Relaxed point defects in LaCuSi (I41md)

Each is one defect in a periodic cell, named by the atoms that it adds and removes. Nearby atoms may have rearranged, and its site needn't be the most stable one. Unless it was free, the lattice is the bulk crystal's, which may come from another functional.

One La vacancy (Cu18La17Si18), relaxed in r2SCAN:
53
Lattice="6.3165 6.3165 7.2299 6.3165 -6.3165 7.2299 25.2659 0 14.4597" pbc="T T T"
Si 2.178 0 2.401
Cu 6.316 0 4.853
Si 8.399 0 6.017
La 6.316 -2.164 7.213
La 6.316 2.164 7.213
Cu 8.435 -4.23 8.448
Cu 8.435 4.23 8.448
Cu 8.412 0 8.455
Cu 12.633 0 8.453
Si 12.633 -2.091 9.642
Si 12.633 2.091 9.642
La 10.529 -4.184 10.82
La 10.529 4.184 10.82
La 10.533 0 10.85
La 14.733 0 10.85
Cu 12.633 -2.067 12.127
Cu 16.854 -2.115 12.078
Cu 12.633 2.067 12.127
Cu 16.854 2.115 12.078
Si 14.77 -2.149 13.252
Si 18.949 -2.115 13.255
Si 14.77 2.149 13.252
Si 18.949 2.115 13.255
La 16.843 -4.226 14.45
La 16.807 0 14.44
La 21.092 0 14.44
La 16.843 4.226 14.45
Cu 18.949 -2.109 15.701
Cu 23.147 -2.087 15.678
Cu 18.949 2.109 15.701
Cu 23.147 2.087 15.678
Si 23.172 -4.225 16.87
Si 18.949 0 16.88
Si 23.088 0 16.86
Si 23.172 4.225 16.87
La 25.266 -2.095 18.023
La 25.266 2.095 18.023
La 21.053 -2.132 18.05
La 21.053 2.132 18.05
Cu 27.362 -4.202 19.307
Cu 23.156 0 19.293
Cu 27.376 0 19.293
Cu 27.362 4.202 19.307
Si 29.445 -4.167 20.482
Si 25.266 0 20.466
Si 29.5 0 20.477
Si 29.445 4.167 20.482
La 27.372 -2.09 21.68
La 27.372 2.09 21.68
Cu 29.487 0 22.915
Si 33.676 -2.091 24.1
Si 33.676 2.091 24.1
La 31.582 0 25.297

One Cu vacancy (Cu17La18Si18), relaxed in r2SCAN:
53
Lattice="6.3165 6.3165 7.2299 6.3165 -6.3165 7.2299 25.2659 0 14.4597" pbc="T T T"
Si 2.102 0 2.375
La 4.194 -2.085 3.608
La 4.194 2.085 3.608
Cu 6.316 0 4.862
Si 8.441 0 6.04
La 6.316 -2.101 7.204
La 6.316 2.101 7.204
Cu 8.438 -4.198 8.452
Cu 8.471 0 8.461
Cu 8.438 4.198 8.452
Si 8.437 -2.09 9.632
Si 8.437 2.09 9.632
Si 12.633 -2.237 9.726
Si 12.633 2.237 9.726
La 10.603 0 10.78
La 14.663 0 10.78
Cu 12.633 -2.159 12.113
Cu 16.841 -2.108 12.069
Cu 16.841 2.108 12.069
Cu 12.633 2.159 12.113
Si 18.949 -2.111 13.241
Si 18.949 2.111 13.241
Si 14.757 -2.114 13.254
Si 14.757 2.114 13.254
La 12.633 0 14.425
La 16.851 0 14.423
La 21.048 0 14.423
La 16.908 -4.236 14.462
La 20.991 -4.236 14.462
La 16.908 4.236 14.462
La 20.991 4.236 14.462
Cu 18.949 -2.076 15.682
Cu 23.144 -2.118 15.682
Cu 18.949 2.076 15.682
Cu 23.144 2.118 15.682
Si 23.164 0 16.835
Si 23.145 -4.227 16.861
Si 18.949 0 16.864
Si 23.145 4.227 16.861
La 25.266 -2.114 18.014
La 25.266 2.114 18.014
La 21.072 -2.085 18.067
La 21.072 2.085 18.067
Cu 27.375 -4.209 19.299
Cu 23.15 0 19.271
Cu 27.382 0 19.271
Cu 27.375 4.209 19.299
Si 25.266 0 20.366
Si 29.459 -4.202 20.484
Si 29.458 0 20.5
Si 29.459 4.202 20.484
Cu 29.428 0 22.921
La 31.582 0 25.277

One Si vacancy (Cu18La18Si17), relaxed in r2SCAN:
53
Lattice="6.3165 6.3165 7.2299 6.3165 -6.3165 7.2299 25.2659 0 14.4597" pbc="T T T"
Cu 6.316 0 4.826
Si 8.385 0 6.052
La 6.316 -2.129 7.21
La 10.492 -2.076 7.219
La 6.316 2.129 7.21
La 10.492 2.076 7.219
Cu 8.417 -4.204 8.449
Cu 8.417 4.204 8.449
Cu 8.394 0 8.473
Cu 12.633 0 8.631
Si 12.633 -2.13 9.622
Si 12.633 2.13 9.622
La 10.54 -4.194 10.81
La 10.486 0 10.843
La 14.78 0 10.843
La 10.54 4.194 10.81
Cu 12.633 -2.097 12.065
Cu 16.854 -2.139 12.076
Cu 12.633 2.097 12.065
Cu 16.854 2.139 12.076
Si 18.949 -2.179 13.259
Si 14.752 -2.102 13.251
Si 14.752 2.102 13.251
Si 18.949 2.179 13.259
La 12.633 0 14.43
La 16.847 0 14.443
La 21.052 0 14.443
Cu 18.949 -2.105 15.672
Cu 23.165 -2.113 15.679
Cu 18.949 2.105 15.672
Cu 23.165 2.113 15.679
Si 23.194 0 16.843
Si 27.338 0 16.843
Si 23.177 -4.202 16.871
Si 18.949 0 16.859
Si 23.177 4.202 16.871
La 21.042 -2.123 18.039
La 21.042 2.123 18.039
La 25.266 -2.083 18.05
La 25.266 2.083 18.05
Cu 22.991 0 19.214
Cu 27.541 0 19.214
Cu 27.361 -4.178 19.306
Cu 27.361 4.178 19.306
Si 29.464 -4.214 20.481
Si 29.513 0 20.511
Si 29.464 4.214 20.481
La 27.407 -2.076 21.678
La 27.407 2.076 21.678
Cu 29.505 0 22.933
Si 33.672 -2.115 24.101
Si 33.672 2.115 24.101
La 31.582 0 25.302
